Relaxed surfaces of Sr3Pt2Zn3 (Cmcm)

Miller indices refer to the conventional cell with roughly a = 4.4 Å, b = 11.3 Å, c = 16.1 Å. A slab's termination, or an adsorbate's site, needn't be the most stable one. Unless it was free, the lattice is the bulk crystal's, which may come from another functional.

A (010) slab with Sr9Zn3 beyond the crystal's formula (Pt14Sr30Zn24), relaxed in r2SCAN:
68
Lattice="4.3988 0 0 0 31.6777 0 0 0 28.2774" pbc="T T F"
Sr 0 9.52 7.7
Sr 0 25.436 7.922
Sr 0 29.828 7.893
Sr 0 6.108 9.281
Sr 0 1.679 9.359
Sr 0 21.895 9.37
Sr 0 17.296 9.504
Sr 2.199 11.924 9.989
Zn 2.199 8.501 10.144
Sr 2.199 27.655 10.228
Zn 2.199 24.237 10.298
Zn 2.199 31.065 10.261
Zn 2.199 3.929 10.393
Zn 2.199 15.19 10.43
Zn 2.199 19.653 10.452
Pt 0 9.733 10.757
Pt 0 25.422 11.01
Pt 0 29.925 10.984
Pt 2.199 6.23 11.523
Pt 2.199 1.694 11.6
Pt 2.199 21.951 11.621
Pt 2.199 17.401 11.682
Zn 0 7.421 12.164
Zn 0 0.55 12.328
Zn 0 11.789 12.303
Zn 0 23.142 12.324
Zn 0 27.681 12.361
Sr 0 3.981 12.581
Sr 0 19.817 12.64
Zn 0 16.506 12.684
Sr 2.199 9.569 13.252
Sr 2.199 14.151 13.365
Sr 2.199 25.346 13.401
Sr 2.199 30.024 13.366
Sr 2.199 1.654 14.912
Sr 2.199 6.331 14.876
Sr 2.199 17.526 14.912
Sr 2.199 22.109 15.025
Sr 0 11.86 15.638
Zn 0 15.171 15.593
Sr 0 27.697 15.696
Zn 0 3.996 15.917
Zn 0 31.127 15.95
Zn 0 8.535 15.953
Zn 0 19.889 15.975
Zn 0 24.256 16.113
Pt 2.199 14.277 16.596
Pt 2.199 9.727 16.656
Pt 2.199 29.984 16.678
Pt 2.199 25.448 16.754
Pt 0 1.752 17.293
Pt 0 6.256 17.267
Pt 0 21.945 17.521
Zn 2.199 12.025 17.825
Zn 2.199 16.488 17.847
Zn 2.199 27.749 17.884
Zn 2.199 0.613 18.017
Sr 2.199 4.022 18.049
Zn 2.199 7.441 17.979
Zn 2.199 23.177 18.134
Sr 2.199 19.753 18.289
Sr 0 14.382 18.773
Sr 0 9.783 18.907
Sr 0 29.999 18.919
Sr 0 25.57 18.996
Sr 0 1.849 20.384
Sr 0 6.242 20.356
Sr 0 22.157 20.578

A (010) slab with Pt2Sr11Zn beyond the crystal's formula (Pt16Sr32Zn22), relaxed in r2SCAN:
70
Lattice="8.7976 0 0 0 15.8388 0 0 0 28.2774" pbc="T T F"
Sr 0.006 9.673 7.868
Sr 4.393 9.673 7.868
Sr 0.006 14.085 7.868
Sr 4.393 14.085 7.868
Sr 0.057 1.746 9.458
Sr 4.341 1.746 9.458
Sr 0.057 6.174 9.458
Sr 4.341 6.174 9.458
Sr 2.199 11.879 10.178
Sr 6.598 11.879 10.156
Zn 2.199 8.53 10.253
Zn 6.598 8.472 10.251
Zn 2.199 15.228 10.253
Zn 6.598 15.286 10.251
Zn 6.598 3.96 10.491
Pt 4.408 9.651 10.945
Pt 8.789 9.651 10.945
Pt 4.408 14.107 10.945
Pt 8.789 14.107 10.945
Pt 6.598 1.711 11.625
Pt 6.598 6.208 11.625
Pt 2.199 1.53 11.776
Pt 2.199 6.389 11.776
Zn 4.412 11.879 12.324
Zn 8.784 11.879 12.324
Zn 4.446 0.523 12.374
Zn 8.751 0.523 12.374
Zn 4.446 7.397 12.374
Zn 8.751 7.397 12.374
Sr 0.186 3.96 12.53
Sr 4.213 3.96 12.53
Sr 6.598 9.565 13.331
Sr 6.598 14.193 13.331
Sr 2.199 9.586 13.376
Sr 2.199 14.172 13.376
Sr 2.199 1.646 14.947
Sr 6.598 1.667 14.902
Sr 2.199 6.274 14.947
Sr 6.598 6.252 14.902
Sr 4.585 11.879 15.747
Sr 8.612 11.879 15.747
Zn 0.047 8.442 15.903
Zn 4.352 8.442 15.903
Zn 0.047 15.316 15.903
Zn 4.352 15.316 15.903
Zn 0.014 3.96 15.954
Zn 4.385 3.96 15.954
Pt 6.598 9.45 16.501
Pt 6.598 14.309 16.501
Pt 2.199 9.63 16.653
Pt 2.199 14.128 16.653
Pt 0.009 1.732 17.332
Pt 4.39 1.732 17.332
Pt 0.009 6.188 17.332
Pt 4.39 6.188 17.332
Zn 2.199 11.879 17.787
Zn 2.199 0.552 18.026
Zn 6.598 0.611 18.024
Zn 6.598 7.309 18.024
Zn 2.199 7.367 18.026
Sr 2.199 3.96 18.121
Sr 6.598 3.96 18.1
Sr 4.456 9.665 18.82
Sr 8.74 9.665 18.82
Sr 4.456 14.093 18.82
Sr 8.74 14.093 18.82
Sr 4.405 1.754 20.409
Sr 8.792 1.754 20.409
Sr 4.405 6.166 20.409
Sr 8.792 6.166 20.409

A (010) slab with Sr11Zn3 beyond the crystal's formula (Pt14Sr32Zn24), relaxed in r2SCAN:
70
Lattice="8.7976 0 0 0 15.8388 0 0 0 28.2774" pbc="T T F"
Sr 4.399 9.681 7.716
Sr 0 14.084 7.847
Sr 4.399 14.064 7.832
Sr 0 9.713 7.9
Sr 4.399 1.743 9.36
Sr 0 1.751 9.357
Sr 0 6.185 9.383
Sr 4.399 6.195 9.369
Zn 2.192 8.489 10.206
Zn 6.605 8.489 10.206
Sr 2.199 11.907 10.191
Sr 6.599 11.907 10.191
Zn 2.199 15.279 10.229
Zn 6.598 15.279 10.229
Zn 2.188 3.979 10.443
Zn 6.609 3.979 10.443
Pt 0 14.12 10.926
Pt 4.399 14.126 10.937
Pt 0 9.62 10.976
Pt 2.201 1.711 11.605
Pt 6.597 1.711 11.605
Pt 2.206 6.247 11.615
Pt 6.591 6.247 11.615
Zn 0 0.568 12.296
Zn 4.399 0.554 12.318
Zn 0 11.863 12.315
Zn 0 7.345 12.367
Zn 4.399 7.271 12.387
Zn 4.399 12.029 12.43
Sr 4.399 3.939 12.605
Sr 0 3.951 12.636
Sr 2.209 9.553 13.337
Sr 6.588 9.553 13.337
Sr 2.162 14.221 13.34
Sr 6.636 14.221 13.34
Sr 2.162 1.618 14.937
Sr 6.636 1.618 14.937
Sr 2.209 6.286 14.94
Sr 6.588 6.286 14.94
Sr 0 11.888 15.641
Sr 4.399 11.9 15.672
Zn 4.399 3.81 15.847
Zn 0 8.493 15.91
Zn 4.399 8.567 15.89
Zn 0 3.976 15.962
Zn 0 15.271 15.982
Zn 4.399 15.284 15.959
Pt 2.206 9.591 16.662
Pt 6.591 9.591 16.662
Pt 2.201 14.127 16.672
Pt 6.597 14.127 16.672
Pt 4.399 1.713 17.34
Pt 0 6.219 17.301
Pt 0 1.719 17.351
Zn 2.188 11.86 17.835
Zn 6.609 11.86 17.835
Zn 2.199 0.56 18.048
Zn 6.598 0.56 18.048
Sr 2.199 3.932 18.086
Sr 6.599 3.932 18.086
Zn 2.192 7.35 18.072
Zn 6.605 7.35 18.072
Sr 4.399 9.644 18.908
Sr 0 9.654 18.894
Sr 0 14.088 18.92
Sr 4.399 14.096 18.918
Sr 0 1.754 20.43
Sr 4.399 1.775 20.446
Sr 0 6.126 20.377
Sr 4.399 6.158 20.562

A (010) slab with Pt2Sr8Zn2 beyond the crystal's formula (Pt10Sr20Zn14), relaxed in r2SCAN:
44
Lattice="4.3988 0 0 0 15.8388 0 0 0 36.4064" pbc="T T F"
Sr 0 0.317 8.405
Pt 2.199 1.219 10.385
Sr 0 3.564 10.49
Zn 0 0.527 11.497
Sr 2.199 14.127 11.721
Sr 2.199 9.565 11.862
Sr 2.199 1.728 13.492
Sr 2.199 6.13 13.451
Sr 0 11.876 14.151
Zn 0 15.268 14.211
Zn 0 8.454 14.306
Zn 0 3.93 14.527
Pt 2.199 9.618 14.964
Pt 2.199 14.13 14.998
Pt 0 6.187 15.74
Pt 0 1.686 15.803
Zn 2.199 11.868 16.297
Zn 2.199 0.545 16.436
Zn 2.199 7.349 16.396
Sr 2.199 3.946 16.755
Sr 0 14.219 17.329
Sr 0 9.548 17.368
Sr 0 6.291 19.038
Sr 0 1.62 19.078
Sr 2.199 11.893 19.652
Zn 2.199 8.49 20.01
Zn 2.199 15.294 19.97
Zn 2.199 3.97 20.11
Pt 0 14.152 20.604
Pt 0 9.652 20.666
Pt 2.199 1.709 21.408
Pt 2.199 6.221 21.442
Zn 0 11.909 21.879
Zn 0 7.385 22.1
Zn 0 0.571 22.196
Sr 0 3.963 22.255
Sr 2.199 14.11 22.914
Sr 2.199 9.709 22.956
Sr 2.199 6.274 24.544
Sr 2.199 1.712 24.685
Zn 0 15.312 24.909
Sr 0 12.275 25.917
Pt 2.199 14.62 26.022
Sr 0 15.522 28.001

A (010) slab with Sr10 beyond the crystal's formula (Pt16Sr34Zn24), relaxed in r2SCAN:
74
Lattice="4.3988 0 0 0 31.6777 0 0 0 29.8193" pbc="T T F"
Sr 0 19.844 7.517
Sr 2.199 9.743 8.543
Sr 2.199 14.254 8.557
Sr 2.199 25.375 8.639
Sr 2.199 29.829 8.63
Sr 2.199 1.689 10.126
Sr 2.199 6.202 10.086
Sr 2.199 17.597 10.233
Sr 2.199 22.034 10.275
Sr 0 11.94 10.844
Zn 0 8.517 10.924
Zn 0 15.316 11.03
Sr 0 27.659 10.955
Zn 0 31.065 11.002
Zn 0 24.299 11.108
Zn 0 3.95 11.172
Zn 0 19.812 11.182
Pt 2.199 9.652 11.63
Pt 2.199 14.157 11.682
Pt 2.199 29.941 11.725
Pt 2.199 25.447 11.776
Pt 0 6.223 12.315
Pt 0 1.693 12.357
Pt 0 17.559 12.494
Pt 0 22.045 12.537
Zn 2.199 7.367 13.034
Zn 2.199 11.891 12.983
Zn 2.199 0.555 13.091
Zn 2.199 27.708 13.098
Zn 2.199 16.397 13.166
Zn 2.199 23.2 13.226
Sr 2.199 3.955 13.359
Sr 2.199 19.801 13.446
Sr 0 9.563 14.02
Sr 0 14.208 14.08
Sr 0 30.038 14.115
Sr 0 25.387 14.175
Sr 0 6.291 15.644
Sr 0 1.64 15.704
Sr 0 17.469 15.74
Sr 0 22.114 15.799
Sr 2.199 11.876 16.373
Sr 2.199 27.722 16.46
Zn 2.199 8.477 16.593
Zn 2.199 3.97 16.722
Zn 2.199 15.281 16.653
Zn 2.199 31.123 16.729
Zn 2.199 19.787 16.836
Zn 2.199 24.311 16.786
Pt 0 9.633 17.282
Pt 0 14.119 17.326
Pt 0 25.454 17.504
Pt 0 29.985 17.462
Pt 2.199 6.23 18.043
Pt 2.199 1.737 18.094
Pt 2.199 17.52 18.138
Pt 2.199 22.025 18.189
Zn 0 11.866 18.637
Zn 0 27.728 18.647
Zn 0 7.379 18.711
Zn 0 0.613 18.817
Zn 0 16.361 18.79
Sr 0 4.019 18.864
Zn 0 23.16 18.896
Sr 0 19.737 18.976
Sr 2.199 9.643 19.544
Sr 2.199 14.081 19.587
Sr 2.199 25.476 19.733
Sr 2.199 29.989 19.693
Sr 2.199 1.849 21.19
Sr 2.199 6.302 21.181
Sr 2.199 17.424 21.262
Sr 2.199 21.935 21.276
Sr 0 11.834 22.302

A (010) slab with H added as an adsorbate (HPt16Sr24Zn24), relaxed in r2SCAN with the first 36 atoms held:
65
Lattice="8.7976 0 0 0 15.8388 0 0 0 25.1118" pbc="T T F"
Sr 0 1.409 6.514
Sr 4.399 1.409 6.514
Sr 0 6.511 6.514
Sr 4.399 6.511 6.514
Sr 2.199 11.879 7.089
Sr 6.598 11.879 7.089
Zn 2.199 3.96 7.392
Zn 6.598 3.96 7.392
Zn 2.199 8.587 7.627
Zn 6.598 8.587 7.627
Zn 2.199 15.171 7.627
Zn 6.598 15.171 7.627
Pt 0 9.682 8.232
Pt 4.399 9.682 8.232
Pt 0 14.076 8.232
Pt 4.399 14.076 8.232
Pt 2.199 1.726 8.678
Pt 6.598 1.726 8.678
Pt 2.199 6.193 8.678
Pt 6.598 6.193 8.678
Zn 0 0.546 9.545
Zn 4.399 0.546 9.545
Zn 0 7.373 9.545
Zn 4.399 7.373 9.545
Zn 0 11.879 9.48
Zn 4.399 11.879 9.48
Sr 0 3.96 9.605
Sr 4.399 3.96 9.605
Sr 2.199 9.626 10.61
Sr 6.598 9.626 10.61
Sr 2.199 14.132 10.61
Sr 6.598 14.132 10.61
Sr 2.199 1.706 12.002
Sr 6.598 1.706 12.002
Sr 2.199 6.213 12.002
Sr 6.598 6.213 12.002
Zn 4.386 8.454 13.038
Sr 4.445 11.879 13.041
Zn 4.386 15.304 13.038
Zn 0.001 3.96 13.123
Zn 4.4 3.96 13.135
Zn 0.003 8.461 13.068
Sr 0.004 11.879 13.06
Zn 0.003 15.298 13.068
Pt 2.215 9.625 13.89
Pt 6.575 9.585 13.865
Pt 2.215 14.133 13.89
Pt 6.575 14.173 13.865
Pt 0.001 1.774 14.369
Pt 4.396 1.763 14.371
Pt 0.001 6.145 14.369
Pt 4.396 6.156 14.371
Zn 2.189 0.657 14.983
Zn 6.608 0.671 14.995
Zn 6.608 7.248 14.995
Zn 2.189 7.263 14.983
Zn 2.24 11.879 15.198
Zn 6.665 11.879 15.235
Sr 2.201 3.96 15.498
Sr 6.601 3.96 15.503
H 8.474 11.879 15.634
Sr 4.409 9.366 16.067
Sr 8.788 9.457 16.059
Sr 8.788 14.301 16.059
Sr 4.409 14.393 16.067

A (010) slab with H added as an adsorbate (HPt16Sr24Zn24), relaxed in r2SCAN with the first 36 atoms held:
65
Lattice="8.7976 0 0 0 15.8388 0 0 0 25.1118" pbc="T T F"
Sr 0 1.409 6.514
Sr 4.399 1.409 6.514
Sr 0 6.511 6.514
Sr 4.399 6.511 6.514
Sr 2.199 11.879 7.089
Sr 6.598 11.879 7.089
Zn 2.199 3.96 7.392
Zn 6.598 3.96 7.392
Zn 2.199 8.587 7.627
Zn 6.598 8.587 7.627
Zn 2.199 15.171 7.627
Zn 6.598 15.171 7.627
Pt 0 9.682 8.232
Pt 4.399 9.682 8.232
Pt 0 14.076 8.232
Pt 4.399 14.076 8.232
Pt 2.199 1.726 8.678
Pt 6.598 1.726 8.678
Pt 2.199 6.193 8.678
Pt 6.598 6.193 8.678
Zn 0 0.546 9.545
Zn 4.399 0.546 9.545
Zn 0 7.373 9.545
Zn 4.399 7.373 9.545
Zn 0 11.879 9.48
Zn 4.399 11.879 9.48
Sr 0 3.96 9.605
Sr 4.399 3.96 9.605
Sr 2.199 9.626 10.61
Sr 6.598 9.626 10.61
Sr 2.199 14.132 10.61
Sr 6.598 14.132 10.61
Sr 2.199 1.706 12.002
Sr 6.598 1.706 12.002
Sr 2.199 6.213 12.002
Sr 6.598 6.213 12.002
Zn 4.399 8.454 13.041
Sr 0 11.879 13.031
Zn 4.399 15.304 13.041
Zn 0 3.96 13.126
Zn 4.399 3.96 13.131
Zn 0 8.464 13.066
Sr 4.399 11.879 13.057
Zn 0 15.294 13.066
Pt 2.22 9.605 13.878
Pt 6.578 9.605 13.878
Pt 2.22 14.153 13.878
Pt 6.578 14.153 13.878
Pt 0 1.771 14.368
Pt 4.399 1.765 14.371
Pt 0 6.148 14.368
Pt 4.399 6.155 14.371
Zn 2.191 0.664 14.99
Zn 6.606 0.664 14.99
Zn 2.191 7.256 14.99
Zn 6.606 7.256 14.99
Zn 2.132 11.879 15.213
Zn 6.666 11.879 15.213
Sr 2.201 3.96 15.499
Sr 6.596 3.96 15.499
H 0 11.879 15.564
Sr 4.399 9.376 16.068
Sr 0 9.45 16.058
Sr 0 14.308 16.058
Sr 4.399 14.382 16.068

A (010) slab with H added as an adsorbate (HPt16Sr24Zn24), relaxed in r2SCAN with the first 36 atoms held:
65
Lattice="8.7976 0 0 0 15.8388 0 0 0 25.1118" pbc="T T F"
Sr 0 1.409 6.514
Sr 4.399 1.409 6.514
Sr 0 6.511 6.514
Sr 4.399 6.511 6.514
Sr 2.199 11.879 7.089
Sr 6.598 11.879 7.089
Zn 2.199 3.96 7.392
Zn 6.598 3.96 7.392
Zn 2.199 8.587 7.627
Zn 6.598 8.587 7.627
Zn 2.199 15.171 7.627
Zn 6.598 15.171 7.627
Pt 0 9.682 8.232
Pt 4.399 9.682 8.232
Pt 0 14.076 8.232
Pt 4.399 14.076 8.232
Pt 2.199 1.726 8.678
Pt 6.598 1.726 8.678
Pt 2.199 6.193 8.678
Pt 6.598 6.193 8.678
Zn 0 0.546 9.545
Zn 4.399 0.546 9.545
Zn 0 7.373 9.545
Zn 4.399 7.373 9.545
Zn 0 11.879 9.48
Zn 4.399 11.879 9.48
Sr 0 3.96 9.605
Sr 4.399 3.96 9.605
Sr 2.199 9.626 10.61
Sr 6.598 9.626 10.61
Sr 2.199 14.132 10.61
Sr 6.598 14.132 10.61
Sr 2.199 1.706 12.002
Sr 6.598 1.706 12.002
Sr 2.199 6.213 12.002
Sr 6.598 6.213 12.002
Sr 4.422 11.881 12.999
Sr 8.774 11.881 12.999
Zn 4.409 3.978 13.133
Zn 8.787 3.978 13.133
Zn 4.404 8.469 13.066
Zn 8.792 8.469 13.066
Zn 0.004 15.297 13.07
Zn 4.395 15.297 13.07
Pt 2.199 14.08 13.8
Pt 2.199 9.642 13.912
Pt 6.598 9.655 13.947
Pt 6.598 14.132 13.956
Pt 0.008 1.769 14.331
Pt 4.39 1.769 14.331
Pt 0.002 6.169 14.368
Pt 4.396 6.169 14.368
Zn 6.598 0.68 14.98
Zn 2.199 7.264 14.982
Zn 6.598 7.26 14.985
Zn 2.199 0.66 15.057
Zn 2.199 11.884 15.165
Zn 6.598 11.9 15.23
Sr 2.199 3.983 15.474
Sr 6.598 3.951 15.494
Sr 0.008 9.348 16.094
Sr 4.391 9.348 16.094
Sr 0.092 14.457 16.106
Sr 4.307 14.457 16.106
H 2.199 15.674 16.665

A (010) slab with H added as an adsorbate (HPt16Sr24Zn24), relaxed in r2SCAN with the first 36 atoms held:
65
Lattice="8.7976 0 0 0 15.8388 0 0 0 25.1118" pbc="T T F"
Sr 0 1.409 6.514
Sr 4.399 1.409 6.514
Sr 0 6.511 6.514
Sr 4.399 6.511 6.514
Sr 2.199 11.879 7.089
Sr 6.598 11.879 7.089
Zn 2.199 3.96 7.392
Zn 6.598 3.96 7.392
Zn 2.199 8.587 7.627
Zn 6.598 8.587 7.627
Zn 2.199 15.171 7.627
Zn 6.598 15.171 7.627
Pt 0 9.682 8.232
Pt 4.399 9.682 8.232
Pt 0 14.076 8.232
Pt 4.399 14.076 8.232
Pt 2.199 1.726 8.678
Pt 6.598 1.726 8.678
Pt 2.199 6.193 8.678
Pt 6.598 6.193 8.678
Zn 0 0.546 9.545
Zn 4.399 0.546 9.545
Zn 0 7.373 9.545
Zn 4.399 7.373 9.545
Zn 0 11.879 9.48
Zn 4.399 11.879 9.48
Sr 0 3.96 9.605
Sr 4.399 3.96 9.605
Sr 2.199 9.626 10.61
Sr 6.598 9.626 10.61
Sr 2.199 14.132 10.61
Sr 6.598 14.132 10.61
Sr 2.199 1.706 12.002
Sr 6.598 1.706 12.002
Sr 2.199 6.213 12.002
Sr 6.598 6.213 12.002
Sr 0 11.857 13
Sr 4.399 11.877 12.998
Zn 0 8.355 13.109
Zn 4.399 8.463 13.087
Zn 0 15.287 13.055
Zn 4.399 15.286 13.056
Zn 4.399 3.946 13.164
Zn 0 4.014 13.16
Pt 2.2 9.663 13.927
Pt 6.598 9.663 13.927
Pt 2.194 14.119 13.925
Pt 6.603 14.119 13.925
Pt 0 1.775 14.347
Pt 4.399 1.744 14.375
Pt 4.399 6.152 14.356
Pt 0 6.144 14.649
Zn 2.231 7.28 14.945
Zn 6.567 7.28 14.945
Zn 2.191 0.672 14.976
Zn 6.607 0.672 14.976
Zn 2.195 11.894 15.21
Zn 6.602 11.894 15.21
Sr 2.184 3.953 15.556
Sr 6.614 3.953 15.556
Sr 0 9.303 16.099
Sr 4.399 9.38 16.095
Sr 0 14.444 16.092
Sr 4.399 14.447 16.087
H 0 5.386 16.156

A (010) slab with CH3 added as an adsorbate (CH3Pt16Sr24Zn24), relaxed in r2SCAN with the first 36 atoms held:
68
Lattice="8.7976 0 0 0 15.8388 0 0 0 25.1118" pbc="T T F"
Sr 0 1.409 6.514
Sr 4.399 1.409 6.514
Sr 0 6.511 6.514
Sr 4.399 6.511 6.514
Sr 2.199 11.879 7.089
Sr 6.598 11.879 7.089
Zn 2.199 3.96 7.392
Zn 6.598 3.96 7.392
Zn 2.199 8.587 7.627
Zn 6.598 8.587 7.627
Zn 2.199 15.171 7.627
Zn 6.598 15.171 7.627
Pt 0 9.682 8.232
Pt 4.399 9.682 8.232
Pt 0 14.076 8.232
Pt 4.399 14.076 8.232
Pt 2.199 1.726 8.678
Pt 6.598 1.726 8.678
Pt 2.199 6.193 8.678
Pt 6.598 6.193 8.678
Zn 0 0.546 9.545
Zn 4.399 0.546 9.545
Zn 0 7.373 9.545
Zn 4.399 7.373 9.545
Zn 0 11.879 9.48
Zn 4.399 11.879 9.48
Sr 0 3.96 9.605
Sr 4.399 3.96 9.605
Sr 2.199 9.626 10.61
Sr 6.598 9.626 10.61
Sr 2.199 14.132 10.61
Sr 6.598 14.132 10.61
Sr 2.199 1.706 12.002
Sr 6.598 1.706 12.002
Sr 2.199 6.213 12.002
Sr 6.598 6.213 12.002
Zn 4.412 8.45 13.05
Sr 4.438 11.878 13.02
Sr 8.757 11.878 13.02
Zn 4.406 3.955 13.132
Zn 8.793 3.952 13.131
Zn 8.784 8.449 13.051
Zn 4.418 15.263 13.17
Zn 8.776 15.262 13.169
Pt 2.199 9.586 13.895
Pt 6.599 9.636 13.947
Pt 2.199 14.066 13.869
Pt 6.596 14.083 14.011
Pt 4.417 1.762 14.369
Pt 8.781 1.76 14.37
Pt 0.002 6.142 14.373
Pt 4.4 6.145 14.374
Zn 2.202 0.659 14.843
Zn 6.599 0.607 15.012
Zn 2.2 7.215 14.99
Zn 6.601 7.233 14.978
Zn 2.2 11.814 15.131
Zn 6.597 11.87 15.277
Sr 2.201 3.943 15.493
Sr 6.601 3.941 15.501
Sr 0.005 9.29 16.083
Sr 4.396 9.286 16.082
Sr 0.226 14.416 16.295
Sr 4.176 14.403 16.29
C 2.262 14.755 18.145
H 2.892 15.646 18.33
H 2.79 13.909 18.627
H 1.412 14.93 18.83

A (010) slab with CH3 added as an adsorbate (CH3Pt16Sr24Zn24), relaxed in r2SCAN with the first 36 atoms held:
68
Lattice="8.7976 0 0 0 15.8388 0 0 0 25.1118" pbc="T T F"
Sr 0 1.409 6.514
Sr 4.399 1.409 6.514
Sr 0 6.511 6.514
Sr 4.399 6.511 6.514
Sr 2.199 11.879 7.089
Sr 6.598 11.879 7.089
Zn 2.199 3.96 7.392
Zn 6.598 3.96 7.392
Zn 2.199 8.587 7.627
Zn 6.598 8.587 7.627
Zn 2.199 15.171 7.627
Zn 6.598 15.171 7.627
Pt 0 9.682 8.232
Pt 4.399 9.682 8.232
Pt 0 14.076 8.232
Pt 4.399 14.076 8.232
Pt 2.199 1.726 8.678
Pt 6.598 1.726 8.678
Pt 2.199 6.193 8.678
Pt 6.598 6.193 8.678
Zn 0 0.546 9.545
Zn 4.399 0.546 9.545
Zn 0 7.373 9.545
Zn 4.399 7.373 9.545
Zn 0 11.879 9.48
Zn 4.399 11.879 9.48
Sr 0 3.96 9.605
Sr 4.399 3.96 9.605
Sr 2.199 9.626 10.61
Sr 6.598 9.626 10.61
Sr 2.199 14.132 10.61
Sr 6.598 14.132 10.61
Sr 2.199 1.706 12.002
Sr 6.598 1.706 12.002
Sr 2.199 6.213 12.002
Sr 6.598 6.213 12.002
Sr 0.022 11.877 12.991
Sr 4.377 11.877 12.991
Zn 0.006 3.942 13.13
Zn 4.392 3.942 13.131
Zn 4.402 8.456 13.058
Zn 8.794 8.456 13.058
Zn 0.003 15.29 13.059
Zn 4.396 15.29 13.059
Pt 6.598 9.66 13.817
Pt 2.199 9.628 13.926
Pt 2.199 14.102 13.935
Pt 6.598 14.11 13.904
Pt 4.408 6.152 14.33
Pt 8.787 6.152 14.33
Pt 4.401 1.747 14.365
Pt 8.795 1.747 14.365
Zn 6.598 0.646 14.976
Zn 2.199 0.656 14.983
Zn 2.199 7.235 14.979
Zn 6.598 7.272 15.079
Zn 2.199 11.854 15.217
Zn 6.598 11.863 15.156
Sr 6.598 3.914 15.466
Sr 2.199 3.966 15.492
Sr 4.467 9.299 16.087
Sr 8.729 9.299 16.087
Sr 4.404 14.403 16.084
Sr 8.792 14.403 16.083
C 6.597 7.94 17.278
H 5.732 7.42 17.715
H 7.458 7.414 17.716
H 6.6 8.954 17.739

A (010) slab with CH3 added as an adsorbate (CH3Pt16Sr24Zn24), relaxed in r2SCAN with the first 36 atoms held:
68
Lattice="8.7976 0 0 0 15.8388 0 0 0 25.1118" pbc="T T F"
Sr 0 1.409 6.514
Sr 4.399 1.409 6.514
Sr 0 6.511 6.514
Sr 4.399 6.511 6.514
Sr 2.199 11.879 7.089
Sr 6.598 11.879 7.089
Zn 2.199 3.96 7.392
Zn 6.598 3.96 7.392
Zn 2.199 8.587 7.627
Zn 6.598 8.587 7.627
Zn 2.199 15.171 7.627
Zn 6.598 15.171 7.627
Pt 0 9.682 8.232
Pt 4.399 9.682 8.232
Pt 0 14.076 8.232
Pt 4.399 14.076 8.232
Pt 2.199 1.726 8.678
Pt 6.598 1.726 8.678
Pt 2.199 6.193 8.678
Pt 6.598 6.193 8.678
Zn 0 0.546 9.545
Zn 4.399 0.546 9.545
Zn 0 7.373 9.545
Zn 4.399 7.373 9.545
Zn 0 11.879 9.48
Zn 4.399 11.879 9.48
Sr 0 3.96 9.605
Sr 4.399 3.96 9.605
Sr 2.199 9.626 10.61
Sr 6.598 9.626 10.61
Sr 2.199 14.132 10.61
Sr 6.598 14.132 10.61
Sr 2.199 1.706 12.002
Sr 6.598 1.706 12.002
Sr 2.199 6.213 12.002
Sr 6.598 6.213 12.002
Sr 0.018 11.879 12.991
Sr 4.381 11.879 12.991
Zn 0.006 3.941 13.131
Zn 4.393 3.941 13.131
Zn 4.406 8.457 13.058
Zn 8.791 8.457 13.058
Zn 0.002 15.29 13.062
Zn 4.397 15.29 13.062
Pt 6.598 9.652 13.835
Pt 2.199 9.627 13.925
Pt 2.199 14.105 13.935
Pt 6.598 14.108 13.908
Pt 4.407 6.152 14.327
Pt 8.79 6.152 14.327
Pt 4.402 1.748 14.367
Pt 8.794 1.748 14.367
Zn 6.598 0.644 14.975
Zn 2.199 0.657 14.983
Zn 2.199 7.238 14.976
Zn 6.598 7.255 15.099
Zn 2.199 11.858 15.213
Zn 6.598 11.863 15.163
Sr 6.598 3.906 15.466
Sr 2.199 3.965 15.492
Sr 4.469 9.303 16.08
Sr 8.728 9.303 16.08
Sr 4.404 14.403 16.087
Sr 8.793 14.403 16.087
C 6.598 7.68 17.339
H 6.598 6.606 17.554
H 5.735 8.042 17.929
H 7.461 8.042 17.929

A (010) slab with O added as an adsorbate (OPt16Sr24Zn24), relaxed in RPBE with the first 32 atoms held:
65
Lattice="8.9828 0 0 0 16.2153 0 0 0 25.2648" pbc="T T F"
Sr 0 1.456 6.535
Sr 4.491 1.456 6.535
Sr 0 6.652 6.535
Sr 4.491 6.652 6.535
Sr 2.246 12.161 7.14
Sr 6.737 12.161 7.14
Zn 2.246 4.054 7.345
Zn 6.737 4.054 7.345
Zn 2.246 8.794 7.615
Zn 6.737 8.794 7.615
Zn 2.246 15.529 7.615
Zn 6.737 15.529 7.615
Pt 0 9.918 8.258
Pt 4.491 9.918 8.258
Pt 0 14.405 8.258
Pt 4.491 14.405 8.258
Pt 2.246 1.775 8.697
Pt 6.737 1.775 8.697
Pt 2.246 6.333 8.697
Pt 6.737 6.333 8.697
Zn 0 12.161 9.547
Zn 4.491 12.161 9.547
Zn 0 0.559 9.609
Zn 4.491 0.559 9.609
Sr 0 4.054 9.623
Sr 4.491 4.054 9.623
Zn 0 7.549 9.609
Zn 4.491 7.549 9.609
Sr 2.246 9.872 10.663
Sr 6.737 9.872 10.663
Sr 2.246 14.451 10.663
Sr 6.737 14.451 10.663
Sr 2.241 1.747 12.107
Sr 6.742 1.747 12.107
Sr 2.241 6.361 12.108
Sr 6.742 6.361 12.108
Zn 4.491 8.651 13.099
Zn 4.491 15.675 13.098
Zn 0 4.055 13.179
Zn 4.491 4.055 13.228
Zn 0 8.661 13.206
Sr 0 12.163 13.243
Sr 4.491 12.163 13.167
Zn 0 15.665 13.206
Pt 2.284 9.832 13.984
Pt 6.699 9.832 13.984
Pt 2.284 14.494 13.983
Pt 6.699 14.494 13.983
Pt 0 1.847 14.488
Pt 4.491 1.8 14.494
Pt 0 6.264 14.487
Pt 4.491 6.31 14.493
Zn 2.21 0.666 15.163
Zn 6.772 0.666 15.163
Zn 2.211 7.445 15.164
Zn 6.772 7.445 15.164
Zn 2.231 12.164 15.39
Zn 6.752 12.164 15.39
Sr 2.243 4.055 15.591
Sr 6.739 4.055 15.591
O 0 12.165 15.892
Sr 4.491 9.604 16.175
Sr 0 9.855 16.248
Sr 0 14.474 16.247
Sr 4.491 14.724 16.174
